Relaxed crystal structures

Ba3Ge2O4Te3 (R3m), relaxed in r2SCAN:
{"group": "R3m", "cell": {"a": 11.015, "c": 9.081}, "sites": [["Ba", "9b", 0.1423, -0.1423, 0.886], ["Ge", "3a", 0, 0, 0.108], ["Ge", "3a", 0, 0, 0.5002], ["O", "3a", 0, 0, 0.3037], ["O", "9b", -0.0856, 0.0856, 0.0385], ["Te", "9b", -0.1274, 0.1274, 0.5968]]}

Ba3Si2O4Te3 (R3m), relaxed in r2SCAN:
{"group": "R3m", "cell": {"a": 10.974, "c": 8.853}, "sites": [["Ba", "9b", 0.1403, -0.1403, 0.886], ["Si", "3a", 0, 0, 0.1132], ["Si", "3a", 0, 0, 0.4861], ["O", "3a", 0, 0, 0.3022], ["O", "9b", -0.0804, 0.0804, 0.0513], ["Te", "9b", -0.1233, 0.1233, 0.5912]]}

Ba3YSb2O9 (Immm), relaxed in r2SCAN:
{"group": "Immm", "cell": {"a": 5.976, "b": 17.932, "c": 8.45}, "sites": [["Ba", "4j", 0.5, 0, 0.2476], ["Ba", "8l", 0, 0.1661, 0.2489], ["Sb", "2a", 0, 0, 0], ["Y", "4g", 0, 0.3338, 0], ["Sb", "2c", 0.5, 0.5, 0], ["Sb", "4h", 0, 0.3317, 0.5], ["O", "4i", 0, 0, 0.2635], ["O", "8l", 0, 0.3326, 0.2638], ["O", "8n", 0.2638, 0.0885, 0], ["O", "8n", 0.2638, 0.2462, 0], ["O", "8n", 0.2638, 0.4214, 0]]}

Ba3YSb2O9 (P-3m1), relaxed in r2SCAN:
{"group": "P-3m1", "cell": {"a": 5.975, "c": 14.642}, "sites": [["Ba", "2c", 0, 0, 0.2496], ["Ba", "2d", "1/3", "2/3", 0.9179], ["Ba", "2d", "1/3", "2/3", 0.4174], ["Sb", "1a", 0, 0, 0], ["Y", "2d", "1/3", "2/3", 0.666], ["Sb", "1b", 0, 0, 0.5], ["Sb", "2d", "1/3", "2/3", 0.1689], ["O", "6i", 0.1757, -0.1757, 0.0887], ["O", "6i", 0.5092, -0.5092, 0.7534], ["O", "6i", 0.1573, -0.1573, 0.5785]]}

Ba3LuSb2O9 (Immm), relaxed in r2SCAN:
{"group": "Immm", "cell": {"a": 5.941, "b": 17.838, "c": 8.403}, "sites": [["Ba", "4j", 0.5, 0, 0.249], ["Ba", "8l", 0, 0.1667, 0.2496], ["Sb", "2a", 0, 0, 0], ["Lu", "4g", 0, 0.334, 0], ["Sb", "2c", 0.5, 0.5, 0], ["Sb", "4h", 0, 0.3309, 0.5], ["O", "4i", 0, 0, 0.2635], ["O", "8l", 0, 0.3319, 0.2615], ["O", "8n", 0.2634, 0.089, 0], ["O", "8n", 0.2621, 0.2475, 0], ["O", "8n", 0.2611, 0.4208, 0]]}

Ba3LuSb2O9 (Immm), relaxed in PBE0:
{"group": "Immm", "cell": {"a": 5.934, "b": 17.813, "c": 8.393}, "sites": [["Ba", "4j", 0.5, 0, 0.249], ["Ba", "8l", 0, 0.1667, 0.2494], ["Sb", "2a", 0, 0, 0], ["Lu", "4g", 0, 0.3339, 0], ["Sb", "2c", 0.5, 0.5, 0], ["Sb", "4h", 0, 0.3311, 0.5], ["O", "4i", 0, 0, 0.264], ["O", "8l", 0, 0.3319, 0.2623], ["O", "8n", 0.2641, 0.0891, 0], ["O", "8n", 0.2629, 0.2471, 0], ["O", "8n", 0.2619, 0.421, 0]]}

Ba3LuSb2O9 (I4/mmm), relaxed in r2SCAN:
{"group": "I4/mmm", "cell": {"a": 5.942, "c": 25.218}, "sites": [["Ba", "4d", 0, 0.5, 0.25], ["Ba", "8g", 0, 0.5, 0.084], ["Sb", "2a", 0, 0, 0], ["Lu", "4e", 0, 0, 0.3333], ["Sb", "2b", 0, 0, 0.5], ["Sb", "4e", 0, 0, 0.1678], ["O", "4e", 0, 0, 0.0886], ["O", "4e", 0, 0, 0.2465], ["O", "4e", 0, 0, 0.4202], ["O", "8h", 0.2632, 0.2632, 0], ["O", "16m", 0.2616, 0.2616, 0.3327]]}

Ba3LuSb2O9 (C2/m), relaxed in r2SCAN:
{"group": "C2/m", "cell": {"a": 10.292, "b": 17.827, "c": 10.296, "beta": 109.47}, "sites": [["Ba", "4i", 0.1249, 0, 0.8757], ["Ba", "4i", 0.6247, 0, 0.3748], ["Ba", "8j", 0.1254, 0.3332, 0.8757], ["Ba", "8j", 0.1249, 0.1666, 0.3743], ["Sb", "4g", 0, 0.1666, 0], ["Lu", "2b", 0, 0.5, 0], ["Lu", "2c", 0, 0, 0.5], ["Lu", "4h", 0, 0.3328, 0.5], ["Sb", "4i", 0.2534, 0, 0.2531], ["Sb", "8j", 0.2499, 0.3345, 0.2532], ["O", "4i", 0.1321, 0, 0.3703], ["O", "4i", 0.3706, 0, 0.1319], ["O", "8j", 0.3707, 0.0796, 0.3701], ["O", "8j", 0.1334, 0.0789, 0.1329], ["O", "8j", 0.1307, 0.334, 0.3705], ["O", "8j", 0.3684, 0.334, 0.1334], ["O", "8j", 0.3689, 0.2545, 0.371], ["O", "8j", 0.369, 0.4133, 0.3706], ["O", "8j", 0.1316, 0.2551, 0.1333], ["O", "8j", 0.1307, 0.4133, 0.1321]]}
